Relaxed structures from a DFT study of W on Zr's site at the I2 stacking fault on (0001) in Zr (P63/mmc)

They can include metastable forms and reference structures, such as a clean host or a free molecule. Learned potentials proposed many of the starting structures, and made any amorphous part.

A guest at one site (WZr119), relaxed in r2SCAN:
120
Lattice="9.7341 -5.62 0 0 11.24 0 -1.6224 -0.9367 25.819" pbc="T T T"
Zr 6.501 -3.755 2.563
Zr 1.632 -0.944 2.569
Zr 4.865 -0.924 2.569
Zr 8.098 -0.945 2.569
Zr -0.001 1.885 2.569
Zr 3.231 1.865 2.563
Zr 6.5 1.866 2.568
Zr 1.632 4.675 2.569
Zr 4.866 4.697 2.568
Zr 8.098 4.675 2.571
Zr -0.001 7.508 2.563
Zr 3.231 7.486 2.569
Zr 4.866 -2.813 5.121
Zr -0.004 -0.002 5.147
Zr 4.862 2.807 5.12
Zr -0.003 5.621 5.121
Zr 8.118 -2.815 5.156
Zr 3.234 -0.008 5.156
Zr 6.485 -0.002 5.16
Zr 1.61 2.805 5.156
Zr 8.105 2.816 5.156
Zr 3.24 5.617 5.16
Zr 6.491 5.612 5.156
Zr 1.621 8.438 5.156
Zr 6.442 -3.727 7.712
Zr 4.837 -0.958 7.734
Zr 8.127 -0.949 7.732
Zr 3.276 1.892 7.712
Zr 6.476 1.895 7.732
Zr 1.589 4.667 7.734
Zr 4.879 4.661 7.732
Zr -0.007 7.443 7.712
Zr 3.242 7.513 7.732
Zr 1.532 -0.893 7.792
Zr -0.007 1.773 7.792
Zr 8.187 4.727 7.79
Zr 8.129 -2.861 10.292
Zr 4.864 -2.82 10.323
W -0.017 -0.01 10.311
Zr 3.167 -0.01 10.296
Zr 6.478 -0.005 10.297
Zr 1.575 2.748 10.296
Zr 4.846 2.798 10.322
Zr 8.126 2.854 10.291
Zr -0.01 5.622 10.323
Zr 3.234 5.612 10.297
Zr 6.535 5.61 10.291
Zr 1.587 8.47 10.292
Zr 8.164 -4.702 12.802
Zr 1.597 0.922 12.821
Zr 0.01 9.421 12.802
Zr 3.28 -1.883 12.908
Zr 6.526 -1.873 12.881
Zr 4.859 0.922 12.88
Zr 8.113 0.968 12.878
Zr 3.228 3.747 12.88
Zr 6.473 3.737 12.904
Zr 0.009 3.783 12.908
Zr 4.894 6.542 12.878
Zr 1.641 6.588 12.881
Zr 6.519 -3.754 15.446
Zr 3.233 1.866 15.449
Zr 8.124 4.69 15.45
Zr 0.008 7.522 15.446
Zr 1.626 -0.931 15.452
Zr 4.88 -0.938 15.479
Zr 8.124 -0.923 15.481
Zr 0.007 1.873 15.452
Zr 6.489 1.877 15.478
Zr 1.627 4.695 15.479
Zr 4.87 4.681 15.478
Zr 3.263 7.497 15.481
Zr 8.117 -4.681 18.05
Zr 0.005 9.37 18.05
Zr 3.246 -1.867 18.069
Zr 6.492 -1.875 18.058
Zr 1.624 0.938 18.052
Zr 4.871 0.94 18.058
Zr 8.118 0.943 18.058
Zr 0.006 3.745 18.069
Zr 3.249 3.749 18.058
Zr 6.496 3.75 18.068
Zr 1.623 6.56 18.058
Zr 4.876 6.559 18.058
Zr 6.494 -3.746 20.632
Zr 1.624 -0.934 20.637
Zr 4.87 -0.935 20.64
Zr 8.114 -0.935 20.636
Zr 0.003 1.873 20.637
Zr 3.246 1.874 20.63
Zr 6.492 1.874 20.639
Zr 1.626 4.685 20.64
Zr 4.869 4.685 20.639
Zr 8.115 4.685 20.632
Zr 0.003 7.497 20.632
Zr 3.247 7.494 20.636
Zr 8.112 -4.689 23.219
Zr 3.244 -1.877 23.223
Zr 6.494 -1.871 23.221
Zr 1.627 0.939 23.218
Zr 4.864 0.939 23.221
Zr 8.113 0.932 23.219
Zr -0.003 3.748 23.223
Zr 3.245 3.743 23.221
Zr 6.495 3.75 23.223
Zr 1.626 6.56 23.221
Zr 4.864 6.56 23.219
Zr -0.004 9.369 23.219
Zr 3.246 -3.747 25.809
Zr 6.491 -3.747 25.799
Zr -1.621 -0.936 25.814
Zr 1.622 -0.936 25.8
Zr 4.868 -0.937 25.802
Zr 0 1.873 25.8
Zr 3.245 1.873 25.807
Zr 6.49 1.875 25.8
Zr -1.623 4.685 25.809
Zr 1.622 4.684 25.802
Zr 4.869 4.683 25.8
Zr 0.001 7.495 25.799

A guest at one site (WZr119), relaxed in r2SCAN:
120
Lattice="9.7341 -5.62 0 0 11.24 0 -1.6224 -0.9367 25.819" pbc="T T T"
Zr 6.485 0.018 -0.001
Zr 4.885 2.82 0.006
Zr 8.109 2.797 -0.003
Zr 3.258 5.607 -0.001
Zr 6.477 5.624 -0.003
Zr 8.143 4.702 2.54
Zr 6.457 -3.733 2.584
Zr 4.871 -0.974 2.572
Zr 1.605 -0.92 2.565
Zr 8.147 -0.92 2.553
Zr 0.006 1.85 2.565
Zr 3.283 1.896 2.588
Zr 6.444 1.902 2.622
Zr 4.869 4.63 2.622
Zr 1.592 4.705 2.572
Zr -0.004 7.459 2.584
Zr 3.277 7.516 2.553
Zr 8.12 -2.814 5.101
Zr 3.231 0.038 5.133
Zr 6.533 -0.04 5.1
Zr 1.648 2.779 5.133
Zr 8.113 2.831 5.114
Zr 6.508 5.611 5.114
Zr 3.232 5.678 5.1
Zr 1.623 8.44 5.101
Zr 4.847 -2.794 5.219
Zr -0.024 -0.014 5.164
Zr 0.004 5.595 5.219
Zr 4.712 2.721 5.407
Zr 6.561 -3.728 7.714
Zr 8.078 -1.008 7.73
Zr 1.659 -0.926 7.722
Zr 4.813 -0.646 7.709
W 2.947 1.702 7.728
Zr 6.652 1.808 7.685
Zr 0.028 1.9 7.722
Zr 1.847 4.491 7.709
Zr 8.072 4.66 7.728
Zr 4.891 4.857 7.685
Zr 0.051 7.546 7.714
Zr 3.166 7.5 7.73
Zr 4.728 2.73 9.944
Zr 4.854 -2.763 10.202
Zr 0.034 5.585 10.202
Zr -0.043 -0.025 10.274
Zr 3.218 -0.004 10.306
Zr 6.529 -0.029 10.333
Zr 1.605 2.789 10.306
Zr 8.086 2.774 10.315
Zr 6.445 5.615 10.315
Zr 3.24 5.669 10.333
Zr 8.096 -2.852 10.357
Zr 1.578 8.437 10.357
Zr 4.876 0.983 12.818
Zr 3.289 3.731 12.818
Zr 6.458 3.728 12.821
Zr 8.114 -4.693 12.909
Zr 3.268 -1.862 12.876
Zr 6.474 -1.867 12.899
Zr 1.603 0.926 12.894
Zr 8.152 0.929 12.887
Zr 0.021 3.761 12.876
Zr 1.62 6.54 12.899
Zr 4.88 6.595 12.887
Zr -0.007 9.373 12.909
Zr 6.49 -3.741 15.493
Zr 1.624 -0.938 15.483
Zr 4.869 -0.908 15.463
Zr 8.123 -0.937 15.48
Zr 0 1.876 15.483
Zr 3.254 1.879 15.453
Zr 6.492 1.876 15.454
Zr 1.649 4.67 15.463
Zr 4.871 4.684 15.454
Zr 8.09 4.671 15.463
Zr 0.005 7.491 15.493
Zr 3.25 7.503 15.48
Zr 8.117 -4.688 18.069
Zr 3.253 -1.875 18.063
Zr 6.494 -1.868 18.064
Zr 1.635 0.944 18.064
Zr 4.867 0.944 18.057
Zr 8.109 0.936 18.068
Zr 3.251 3.743 18.057
Zr 6.492 3.748 18.051
Zr 0.003 3.755 18.063
Zr 1.629 6.558 18.064
Zr 4.865 6.555 18.068
Zr -0.001 9.374 18.069
Zr 6.492 -3.741 20.643
Zr 1.627 -0.929 20.64
Zr 4.875 -0.932 20.639
Zr 8.113 -0.938 20.649
Zr 0.009 1.874 20.64
Zr 6.492 1.878 20.639
Zr 1.63 4.688 20.639
Zr 4.873 4.683 20.639
Zr 8.109 4.682 20.645
Zr 0.006 7.493 20.643
Zr 3.244 7.495 20.649
Zr 3.246 1.874 20.652
Zr 8.118 -4.67 23.223
Zr 3.25 -1.86 23.221
Zr 6.482 -1.875 23.234
Zr 1.621 0.936 23.241
Zr 4.876 0.936 23.231
Zr 8.113 0.95 23.227
Zr 0.014 3.745 23.221
Zr 6.484 3.743 23.228
Zr 3.249 3.755 23.231
Zr 1.618 6.551 23.234
Zr 4.879 6.551 23.227
Zr 0.015 9.365 23.223
Zr 6.49 -3.755 25.814
Zr 3.258 -3.736 25.791
Zr -1.609 -0.929 25.783
Zr 1.627 -0.943 25.813
Zr -0.003 1.881 25.813
Zr -1.606 4.69 25.791
Zr -0.007 7.498 25.814

A guest at one site (WZr119), relaxed in r2SCAN:
120
Lattice="9.7341 -5.62 0 0 11.24 0 -1.6224 -0.9367 25.819" pbc="T T T"
Zr 8.135 -2.81 0.001
Zr 3.236 0.086 0.045
Zr 1.692 2.759 0.045
Zr 4.816 2.781 0.026
Zr 1.634 8.45 0.001
W 3.353 1.936 2.539
Zr 6.488 -3.746 2.56
Zr 1.62 -0.854 2.558
Zr 4.853 -0.865 2.558
Zr 8.126 -0.945 2.557
Zr 0.07 1.83 2.558
Zr 6.42 1.848 2.555
Zr 1.677 4.635 2.558
Zr 4.811 4.636 2.555
Zr 8.092 4.672 2.556
Zr 0 7.492 2.56
Zr 3.245 7.51 2.557
Zr 4.853 -2.791 5.117
Zr 8.13 -2.815 5.109
Zr -0.051 -0.03 5.143
Zr 6.517 -0.026 5.135
Zr 3.228 0.081 5.057
Zr 1.684 2.755 5.057
Zr 4.804 2.774 5.067
Zr 8.083 2.799 5.114
Zr 0.009 5.599 5.117
Zr 6.466 5.6 5.114
Zr 3.236 5.657 5.135
Zr 1.627 8.449 5.109
Zr 6.487 -3.752 7.688
Zr 1.628 -0.941 7.701
Zr 4.846 -0.933 7.698
Zr 8.099 -0.942 7.717
Zr -0.001 1.88 7.701
Zr 3.227 1.863 7.703
Zr 6.483 1.871 7.706
Zr 1.615 4.663 7.698
Zr 4.862 4.679 7.706
Zr 8.099 4.676 7.719
Zr -0.006 7.494 7.688
Zr 3.233 7.485 7.717
Zr 4.863 -2.814 10.289
Zr 8.103 -2.818 10.295
Zr -0.005 -0.003 10.297
Zr 3.237 -0.009 10.296
Zr 6.477 -0.004 10.303
Zr 1.611 2.808 10.296
Zr 4.861 2.807 10.292
Zr 8.105 2.802 10.297
Zr -0.006 5.618 10.289
Zr 3.235 5.612 10.303
Zr 6.479 5.618 10.297
Zr 1.611 8.427 10.295
Zr 8.118 -4.68 12.889
Zr 3.251 -1.869 12.889
Zr 6.494 -1.872 12.887
Zr 1.626 0.939 12.888
Zr 4.873 0.941 12.891
Zr 8.119 0.939 12.891
Zr 3.252 3.75 12.891
Zr 6.493 3.749 12.887
Zr 0.007 3.75 12.889
Zr 1.626 6.56 12.887
Zr 4.873 6.562 12.891
Zr 0.006 9.371 12.889
Zr 6.496 -3.74 15.482
Zr 1.628 -0.93 15.482
Zr 4.876 -0.937 15.48
Zr 8.114 -0.935 15.482
Zr 0.009 1.875 15.482
Zr 3.246 1.874 15.48
Zr 6.496 1.881 15.482
Zr 1.627 4.691 15.48
Zr 4.876 4.685 15.482
Zr 8.115 4.685 15.479
Zr 0.009 7.496 15.482
Zr 3.247 7.495 15.482
Zr 8.114 -4.684 18.071
Zr 3.247 -1.874 18.071
Zr 6.494 -1.871 18.078
Zr 1.626 0.939 18.083
Zr 4.869 0.939 18.07
Zr 8.115 0.936 18.074
Zr 0.001 3.749 18.071
Zr 3.248 3.747 18.07
Zr 6.494 3.749 18.078
Zr 1.626 6.559 18.078
Zr 4.868 6.56 18.074
Zr 0.001 9.369 18.071
Zr 4.86 -0.932 20.644
Zr 1.623 4.675 20.644
Zr 8.123 4.69 20.649
Zr 6.491 -3.755 20.652
Zr 1.624 -0.948 20.651
Zr 8.122 -0.931 20.656
Zr -0.009 1.881 20.651
Zr 3.256 1.88 20.651
Zr 6.493 1.865 20.651
Zr 4.861 4.691 20.651
Zr -0.007 7.499 20.652
Zr 3.255 7.499 20.656
Zr 8.117 -4.675 23.24
Zr 3.234 -1.867 23.243
Zr 6.489 -1.874 23.218
Zr 1.615 0.932 23.228
Zr 4.869 0.938 23.232
Zr 0.001 3.734 23.243
Zr 3.247 3.747 23.232
Zr 6.485 3.744 23.216
Zr 1.621 6.556 23.218
Zr 0.009 9.367 23.24
Zr 8.116 0.94 23.253
Zr 4.872 6.558 23.253
Zr 3.237 -3.726 25.814
Zr 4.9 -0.958 25.792
Zr 6.47 1.867 25.814
Zr -1.609 4.666 25.814
Zr 1.62 4.723 25.792
Zr 4.852 4.67 25.814
Zr 8.069 4.659 25.785

A guest at one site (WZr119), relaxed in r2SCAN:
120
Lattice="9.7341 -5.62 0 0 11.24 0 -1.6224 -0.9367 25.819" pbc="T T T"
Zr 8.121 -0.957 2.54
Zr 1.555 -0.884 2.489
Zr 4.842 -0.938 2.535
Zr 0.012 1.788 2.489
Zr 6.504 1.888 2.541
Zr 1.609 4.663 2.535
Zr 4.887 4.688 2.541
Zr 8.162 4.712 2.506
Zr 3.231 7.511 2.54
Zr 6.457 -3.725 2.562
Zr 3.29 1.899 2.569
Zr 0.002 7.454 2.562
Zr 4.866 -2.811 5.134
Zr 8.121 -2.818 5.104
Zr 0.005 0.003 5.119
Zr 3.236 -0.009 5.109
Zr 6.482 -0.003 5.097
Zr 1.61 2.807 5.109
Zr 4.869 2.811 5.138
Zr 8.107 2.81 5.116
Zr -0.002 5.62 5.134
Zr 3.238 5.616 5.097
Zr 6.487 5.616 5.116
Zr 1.62 8.442 5.104
Zr 6.497 -3.755 7.714
Zr 1.632 -0.949 7.707
Zr 4.861 -0.926 7.706
Zr 8.093 -0.948 7.704
Zr -0.006 1.888 7.707
Zr 3.226 1.863 7.711
Zr 6.496 1.863 7.709
Zr 1.629 4.673 7.706
Zr 4.861 4.694 7.709
Zr 8.092 4.672 7.708
Zr -0.004 7.504 7.714
Zr 3.225 7.483 7.704
Zr 4.859 -2.813 10.292
Zr 8.106 -2.813 10.304
Zr -0.006 -0.004 10.285
Zr 3.24 -0.003 10.304
Zr 6.484 -0.004 10.301
Zr 1.617 2.807 10.304
Zr 4.861 2.807 10.293
Zr 8.106 2.807 10.305
Zr -0.007 5.615 10.292
Zr 3.239 5.617 10.301
Zr 6.484 5.616 10.305
Zr 1.617 8.427 10.304
Zr 8.122 -4.684 12.894
Zr 3.255 -1.871 12.896
Zr 6.497 -1.87 12.894
Zr 1.628 0.94 12.89
Zr 4.874 0.943 12.894
Zr 8.122 0.938 12.893
Zr 3.254 3.749 12.894
Zr 0.007 3.754 12.896
Zr 6.496 3.75 12.894
Zr 1.629 6.562 12.894
Zr 4.873 6.565 12.893
Zr 0.004 9.376 12.894
Zr 6.497 -3.741 15.483
Zr 1.63 -0.93 15.483
Zr 4.876 -0.934 15.488
Zr 8.117 -0.934 15.489
Zr 0.01 1.877 15.483
Zr 3.25 1.876 15.488
Zr 6.497 1.878 15.483
Zr 1.63 4.69 15.488
Zr 4.875 4.688 15.483
Zr 8.117 4.686 15.493
Zr 0.008 7.497 15.483
Zr 3.25 7.496 15.489
Zr 8.115 -4.669 18.079
Zr 3.249 -1.861 18.079
Zr 6.484 -1.876 18.084
Zr 1.617 0.934 18.076
Zr 4.879 0.933 18.078
Zr 8.117 0.949 18.072
Zr 0.013 3.745 18.079
Zr 6.483 3.743 18.08
Zr 3.247 3.759 18.078
Zr 1.617 6.554 18.084
Zr 4.88 6.555 18.072
Zr 0.014 9.363 18.079
Zr 8.115 -0.934 20.638
Zr 3.253 1.878 20.635
Zr 3.249 7.495 20.638
Zr 6.503 -3.751 20.665
Zr 1.62 -0.942 20.66
Zr 4.865 -0.936 20.674
Zr -0.006 1.874 20.66
Zr 6.491 1.876 20.655
Zr 1.622 4.682 20.674
Zr 4.87 4.683 20.655
Zr 8.122 4.689 20.651
Zr 0.003 7.507 20.665
Zr 3.224 -1.872 23.243
Zr 6.501 -1.892 23.238
Zr 8.117 0.899 23.215
Zr 1.671 0.965 23.207
Zr 4.885 0.953 23.237
Zr -0.01 3.728 23.243
Zr 3.268 3.754 23.237
Zr 1.612 6.576 23.238
Zr 4.837 6.58 23.215
Zr 8.127 -4.767 23.285
Zr 6.546 3.779 23.276
Zr -0.065 9.422 23.285
Zr 6.506 -3.824 25.796
Zr 8.111 -0.952 25.797
Zr 1.55 -0.894 25.796
Zr 4.865 -0.938 25.797
Zr 0.001 1.789 25.796
Zr 3.261 1.883 25.797
Zr 6.539 1.918 25.798
W 7.984 4.61 25.801
Zr 1.62 4.682 25.797
Zr 4.931 4.704 25.798
Zr -0.059 7.546 25.796
Zr 3.231 7.501 25.797
